Relaxed surfaces of Na2CaSiO4 (P213)

Miller indices refer to the conventional cell with roughly a = 7.5 Å. A slab's termination, or an adsorbate's site, needn't be the most stable one. Unless it was free, the lattice is the bulk crystal's, which may come from another functional.

A (111) slab (12 Ca, 24 Na, 48 O and 12 Si atoms), relaxed in r2SCAN with the first 32 atoms held:
96
Lattice="10.5017 0 0 5.2509 9.0947 0 0 0 27.3467" pbc="T T F"
Na 10.502 6.063 11.797
Na 2.625 1.162 12.298
Na 8.183 1.693 12.298
Na 4.944 6.24 12.298
O 0 0 12.844
Na 5.251 3.032 13.131
O 9.092 4.946 13.209
O 12.174 5.401 13.209
O 10.239 7.843 13.209
Na 10.595 3.085 13.283
Na 7.876 7.471 13.283
Na 13.034 7.633 13.283
O 6.386 0.958 13.505
O 2.888 3.086 13.505
O 6.479 5.051 13.505
Si 13.019 4.485 14.272
Si 7.876 4.672 14.272
Si 10.61 9.032 14.272
Si 0 0 14.449
O 4.049 0.694 14.807
O 7.876 3.159 14.807
O 3.828 5.241 14.807
Ca 10.502 6.063 14.905
O 10.32 1.508 15.062
O 14.537 8.183 15.062
O 6.648 8.498 15.062
Ca 7.876 1.06 15.549
Ca 2.231 1.744 15.549
O 11.992 4.102 15.49
O 8.058 5.753 15.49
Ca 5.645 6.291 15.549
O 11.455 8.335 15.49
Na 0 0 7.82
O 5.251 3.032 8.478
Na 4.667 0.222 8.581
Na 7.976 3.93 8.581
Na 3.11 4.942 8.581
O 11.85 3.684 8.905
O 7.767 6.085 8.905
O 11.888 8.421 8.905
O 9.801 1.839 8.993
O 14.51 7.569 8.993
O 7.194 8.782 8.993
Na 10.502 6.063 9.08
Na 7.658 1.3 9.209
Na 2.548 1.813 9.209
Na 5.547 5.981 9.209
Si 10.631 3.026 9.774
Si 7.807 7.47 9.774
Si 13.067 7.694 9.774
Si 5.251 3.032 10.099
O 9.635 4.209 10.287
O 12.541 6.239 10.287
O 9.33 7.741 10.287
Ca 0 0 10.699
O 4.34 1.775 10.67
O 6.794 2.871 10.67
O 4.618 4.449 10.67
O 11.408 2.297 11.053
O 6.787 7.161 11.053
O 13.31 8.731 11.053
Ca 12.92 4.199 11.38
Ca 7.678 4.901 11.38
Ca 10.907 9.089 11.38
Na 5.251 3.032 16.277
Na 10.265 3.226 16.849
Na 13.078 7.277 16.849
Na 8.163 7.687 16.849
O 10.502 6.063 17.063
O 4.074 1.659 17.564
O 7.028 2.698 17.564
Na 12.964 4.346 17.642
O 4.651 4.737 17.564
Na 7.783 4.789 17.642
Na 10.758 9.054 17.642
O 8.02 0.29 17.74
O 1.492 2.004 17.74
O 6.241 6.8 17.74
Na 0 0 17.891
Si 2.808 1.41 18.559
Si 7.876 1.727 18.559
Si 5.068 5.958 18.559
Si 10.502 6.063 18.705
O 9.374 2.245 18.874
O 14.372 6.996 18.874
O 7.759 8.949 18.874
O 11.526 4.912 19.214
O 8.993 5.752 19.214
O 10.986 7.526 19.214
Ca 5.251 3.032 19.332
Ca 11.234 2.937 19.84
Ca 7.428 6.992 19.84
Ca 12.843 8.26 19.84
O 6.954 1.413 19.867
O 2.998 2.366 19.867
O 5.801 5.315 19.867

A (110) slab (8 Ca, 16 Na, 32 O and 8 Si atoms), relaxed in r2SCAN with the first 26 atoms held:
64
Lattice="7.4258 0 0 0 10.5017 0 0 0 25.3273" pbc="T T F"
Ca 7.147 0 10.957
Si 5.646 2.625 11.243
Na 3.647 5.251 11.258
Na 2.073 2.319 11.351
Ca 0.279 4.856 11.351
O 6.419 6.674 11.351
Si 5.493 7.985 11.351
Na 3.779 10.409 11.351
O 3.907 7.614 11.532
O 7.231 2.444 11.613
Na 1.64 7.876 11.658
O 4.719 2.625 12.553
O 5.883 9.011 12.566
O 1.006 0 12.774
O 2.17 4.116 12.761
O 3.518 0.181 13.714
Na 5.353 5.251 13.67
O 0.195 5.513 13.795
Na 5.786 0.307 13.976
Na 0.066 2.719 13.976
Si 1.78 5.143 13.976
O 2.707 6.453 13.976
Ca 3.992 8.271 13.976
Si 1.933 0 14.085
Na 7.36 7.876 14.069
Ca 3.434 2.625 14.371
O 2.281 9.145 7.73
O 0.596 5.029 7.98
Na 0.682 2.597 8.371
O 3.452 5.488 8.368
Na 5.338 0.045 8.451
O 2.742 1.23 8.492
O 0.222 0.298 8.587
Na 0.289 8.089 8.649
Si 1.818 10.39 8.662
Na 5.925 5.566 8.803
Ca 3.903 3.041 8.893
Si 1.9 5.25 8.894
Ca 3.335 7.855 9.191
O 2.044 3.887 9.834
O 1.604 6.488 9.94
O 5.609 8.728 9.865
O 5.182 1.407 10.243
O 1.951 9.721 10.19
O 5.48 4.009 10.362
O 1.767 9.118 14.965
O 1.469 1.218 15.085
O 5.664 3.406 15.138
O 5.317 6.639 15.387
O 1.896 4.399 15.463
O 5.757 9.241 15.493
Ca 7.048 5.273 16.137
Si 5.613 7.878 16.433
Ca 0.19 10.086 16.434
Na 2.212 7.561 16.525
O 3.935 2.328 16.74
Si 5.531 2.737 16.665
Na 4.002 5.039 16.678
O 6.455 1.396 16.836
Na 1.625 2.581 16.876
Na 4.394 0.028 16.957
O 7.164 7.639 16.959
O 4.309 8.098 17.348
O 5.994 3.982 17.597

A (111) slab (12 Ca, 24 Na, 48 O and 12 Si atoms), relaxed in r2SCAN with the first 32 atoms held:
96
Lattice="10.5017 0 0 5.2509 9.0947 0 0 0 27.3812" pbc="T T F"
Na 4.944 0.177 11.797
Na 7.876 4.193 11.797
Na 2.932 4.724 11.797
O 5.251 3.032 12.343
Na 10.502 6.063 12.63
O 10.239 1.779 12.708
O 14.343 7.978 12.708
O 6.923 8.432 12.708
Na 7.876 1.408 12.782
Na 2.532 1.57 12.782
Na 5.344 6.117 12.782
O 11.636 3.99 13.004
O 8.139 6.117 13.004
O 11.73 8.083 13.004
Si 10.61 2.969 13.772
Si 7.768 7.516 13.772
Si 13.127 7.704 13.772
Si 5.251 3.032 13.948
O 9.3 3.726 14.307
O 13.127 6.191 14.307
O 9.078 8.273 14.307
Ca 0 0 14.405
O 4.035 2.12 14.561
O 6.648 2.435 14.561
O 5.069 4.54 14.561
Ca 5.645 0.228 15.049
O 11.455 2.272 14.989
Ca 2.625 4.092 15.049
Ca 7.482 4.775 15.049
O 6.742 7.133 14.989
O 13.309 8.784 14.989
Na 10.502 6.063 15.584
O 10.502 6.063 8.009
Na 9.805 3.132 8.104
Na 13.389 6.925 8.104
Na 8.312 8.132 8.104
Na 12.92 4.27 8.545
Na 7.74 4.865 8.545
Na 10.845 9.054 8.545
O 11.83 2.33 8.565
O 6.605 6.78 8.565
O 13.07 9.08 8.565
Na 0 0 8.666
O 3.951 1.397 8.675
O 7.316 2.723 8.675
O 4.486 4.975 8.675
Si 7.852 1.389 9.425
Si 2.528 1.6 9.425
Si 5.373 6.105 9.425
Si 10.502 6.063 9.623
O 1.965 0.164 9.945
O 9.377 1.62 9.945
O 4.411 7.311 9.945
Ca 5.251 3.032 9.976
O 9.53 4.86 10.22
O 12.03 5.823 10.22
O 9.946 7.507 10.22
O 6.822 1.072 10.687
O 2.768 2.651 10.687
O 6.162 5.372 10.687
Ca 10.914 3.07 10.81
Ca 7.703 7.202 10.81
Ca 12.887 7.917 10.81
Na 0 0 11.31
Na 2.611 1.092 16.006
Na 8.251 1.715 16.006
Na 4.891 6.288 16.006
O 0 0 16.53
Na 5.251 3.032 16.962
Na 10.699 3.105 17.125
O 9.113 4.705 17.15
O 12.372 5.539 17.15
Na 7.841 7.371 17.125
Na 12.965 7.713 17.125
O 10.02 7.945 17.15
O 6.47 0.834 17.266
O 2.738 3.075 17.266
O 6.545 5.186 17.266
Si 0 0 18.128
Si 5.347 0.004 18.179
Si 2.581 4.462 18.179
Si 7.824 4.629 18.179
O 10.214 1.503 18.697
O 14.595 8.095 18.697
O 6.696 8.592 18.697
O 4.283 1.096 18.769
O 7.411 3.161 18.769
O 4.059 4.838 18.769
Ca 10.502 6.063 18.804
Ca 7.954 0.956 19.138
Ca 2.102 1.728 19.138
Ca 5.697 6.411 19.138
O 11.976 4.101 19.318
O 8.065 5.768 19.318
O 11.464 8.321 19.318
Na 5.251 3.032 19.579

A (100) slab (8 Ca, 16 Na, 32 O and 8 Si atoms), relaxed in r2SCAN with the first 26 atoms held:
64
Lattice="7.4258 0 0 0 7.4258 0 0 0 29.74" pbc="T T F"
O 1.006 1.006 12.163
O 3.518 1.799 12.7
Na 5.786 2.073 12.797
Si 5.493 5.646 12.937
O 1.543 3.518 12.956
Si 1.933 1.933 13.09
O 5.883 7.231 13.071
Na 1.64 5.786 13.23
O 3.907 5.512 13.327
O 6.419 4.719 13.864
Ca 3.992 0.279 14.591
O 1.799 1.543 14.675
Na 3.647 3.647 14.804
Na 7.36 0.066 14.936
O 5.512 2.17 15.065
Ca 0.279 3.434 15.149
O 2.707 6.419 15.876
O 0.195 5.626 16.413
Na 5.353 5.353 16.51
Si 5.646 1.78 16.65
O 2.17 3.907 16.669
O 5.256 0.195 16.784
Si 1.78 5.493 16.803
Na 2.073 1.64 16.943
O 7.231 1.914 17.04
O 4.719 2.707 17.577
Na 6.807 7.146 7.707
O 6.135 2.031 7.837
Na 3.368 0.064 8.104
O 0.298 4.887 8.671
Ca 0.631 2.592 8.762
O 3.012 5.361 8.862
O 1.233 7.413 8.939
Na 5.255 4.89 9.095
Si 5.355 1.742 9.261
Si 1.522 5.792 9.297
O 5.227 0.098 9.357
O 3.907 2.433 9.53
O 6.485 2.191 10.388
Na 3.173 0.337 10.948
O 1.462 5.651 10.94
Ca 6.989 7.297 10.966
Ca 3.373 4.11 11.309
O 5.551 5.192 11.356
Na 7.383 3.98 11.486
Na 3.67 7.159 18.254
O 1.838 5.947 18.384
Ca 7.086 7.028 18.431
Na 6.886 3.376 18.792
Ca 3.276 3.842 18.774
O 5.175 5.488 18.8
O 2.772 1.522 19.352
O 0.194 1.28 20.21
O 1.514 3.615 20.383
Si 5.235 5.346 20.443
Si 1.642 1.971 20.479
Na 1.542 6.249 20.645
O 4.946 3.726 20.801
O 6.724 5.778 20.878
Ca 4.344 1.12 20.978
O 4.011 6.252 21.069
Na 7.081 3.648 21.636
O 2.422 1.682 21.903
Na 3.094 3.993 22.033
